Relaxed structures: Si0.78125Ge0.1875Sn0.03125/Si0.0625Ge0.9375 on Si(001)

Each layer is strained to the substrate's lattice, and an alloy is one quasirandom cell.

A superlattice of the two layers (Ge54Si40Sn2), relaxed in r2SCAN:
96
Lattice="7.682 0 0 0 7.682 0 0 0 34.0131" pbc="T T T"
Si 3.707 3.849 0.611
Si 0.135 3.852 0.607
Si 3.835 0.001 0.721
Si 0.006 7.679 0.731
Si 5.754 0.013 2.078
Sn 5.763 3.832 2.051
Si 1.92 3.853 2.092
Si 1.927 7.674 2.085
Si 1.925 1.912 3.429
Si 5.755 1.811 3.532
Si 1.927 5.774 3.475
Ge 5.754 5.873 3.581
Ge 0.024 1.869 4.864
Ge 3.815 1.898 4.889
Si 0.046 5.806 4.882
Si 3.793 5.781 4.915
Ge 0.03 3.864 6.249
Si 3.812 3.859 6.26
Si 0.022 7.654 6.295
Si 3.82 7.66 6.302
Si 1.919 7.676 7.643
Si 5.765 7.67 7.641
Si 1.942 3.848 7.665
Ge 5.739 3.851 7.662
Si 1.901 1.898 8.979
Si 5.781 1.89 9.022
Si 1.924 5.786 9.007
Si 5.758 5.79 9.053
Si 0.024 1.896 10.373
Ge 3.818 1.89 10.386
Si 0.022 5.785 10.377
Si 3.819 5.791 10.387
Si 0.114 3.843 11.672
Si 3.73 3.869 11.699
Si 0.009 7.679 11.78
Si 3.832 7.655 11.815
Si 5.768 0.006 13.15
Si 1.914 3.852 13.147
Sn 5.769 3.833 13.161
Si 1.913 7.669 13.166
Si 1.919 1.919 14.493
Si 1.913 5.761 14.547
Si 5.763 1.792 14.617
Ge 5.768 5.887 14.677
Ge 0.032 1.886 15.947
Ge 3.808 1.887 15.944
Si 0.056 5.786 15.983
Si 3.785 5.786 15.97
Ge 0.007 3.856 17.352
Ge 3.834 3.861 17.35
Ge 0.069 7.657 17.431
Ge 3.772 7.653 17.426
Ge 1.92 3.841 18.818
Ge 5.761 3.848 18.802
Ge 5.761 7.672 18.808
Si 1.921 7.678 18.883
Ge 1.922 1.908 20.264
Ge 5.761 1.92 20.251
Ge 1.918 5.772 20.273
Ge 5.764 5.759 20.273
Ge 3.844 1.922 21.712
Ge 7.679 1.922 21.711
Ge 0 5.76 21.733
Ge 3.841 5.759 21.721
Ge 3.842 0.002 23.166
Ge 7.681 0.009 23.175
Ge 0 3.832 23.177
Ge 3.841 3.838 23.168
Ge 1.925 0.008 24.623
Ge 5.757 0.008 24.623
Ge 1.925 3.833 24.625
Ge 5.758 3.834 24.625
Ge 1.948 1.921 26.092
Ge 5.733 1.92 26.091
Ge 1.921 5.762 26.064
Ge 5.761 5.764 26.063
Si 3.842 1.922 27.515
Ge 7.68 1.921 27.515
Ge 3.843 5.763 27.515
Ge 7.68 5.764 27.515
Ge 3.831 0.03 28.942
Ge 3.842 3.814 28.941
Ge 0.01 0.003 28.969
Ge 7.68 3.842 28.964
Si 1.927 0.007 30.341
Ge 5.755 0.009 30.414
Ge 1.925 3.839 30.405
Ge 5.756 3.836 30.415
Ge 1.92 1.861 31.791
Ge 1.927 5.827 31.781
Ge 5.762 1.923 31.881
Ge 5.755 5.763 31.862
Ge 0.038 1.892 33.296
Ge 3.803 1.896 33.294
Ge 0.033 5.798 33.276
Ge 3.808 5.795 33.286
